Relaxed point defects in HoSeBr (Pmmn)

Each is one defect in a periodic cell, named by the atoms that it adds and removes. Nearby atoms may have rearranged, and its site needn't be the most stable one. Unless it was free, the lattice is the bulk crystal's, which may come from another functional.

One Ho vacancy (Br16Ho15Se16, charge +2, atomic moments summing to 0.7 μB), loosely relaxed in r2SCAN+rVV10:
47
Lattice="-8.1376 0 7.9226 -8.1376 0 -7.9226 0 -11.1779 7.9226" pbc="T T T"
Br -7.117 -1.405 -3.059
Br -11.172 -1.337 -3.086
Ho -9.413 -6.901 -1.398
Ho -13.225 -1.49 -1.22
Ho -9.158 -1.38 -1.185
Ho -5.08 -1.382 -1.18
Se -5.205 -4.253 -0.703
Se -9.035 -4.246 -0.7
Se -15.252 -1.358 0.745
Se -7.123 -9.643 0.763
Se -11.122 -6.998 0.773
Se -11.208 -1.408 0.786
Se -3.028 -1.408 0.794
Se -7.12 -1.307 0.851
Ho -11.195 -4.191 1.181
Ho -3.051 -4.193 1.179
Ho -7.119 -3.897 1.35
Br -9.043 -9.732 2.933
Br -5.203 -9.728 2.946
Br -9.174 -4.253 3.123
Br -13.198 -4.232 3.118
Br -5.063 -4.248 3.127
Br -1.041 -4.241 3.113
Br -11.015 -7.023 4.761
Br -3.232 -7.045 4.757
Br -7.12 -1.42 4.798
Br -11.203 -1.326 4.845
Br -7.121 -7.002 4.9
Br -15.255 -6.982 5.017
Ho -12.965 -6.91 6.536
Ho -9.145 -1.489 6.709
Ho -9.084 -7.022 6.839
Ho -5.156 -7.022 6.839
Se -9.189 -9.787 7.149
Se -5.063 -9.792 7.144
Se -13.394 -9.726 7.071
Se -0.849 -9.717 7.071
Se -9.143 -4.216 7.132
Se -5.102 -4.22 7.131
Se -11.251 -7 8.706
Se -7.121 -6.958 8.855
Ho -7.121 -9.728 9.14
Ho -11.255 -9.811 9.172
Ho -2.996 -9.809 9.16
Ho -7.118 -4.157 9.166
Br -9.18 -9.739 11.025
Br -5.06 -9.731 11.026
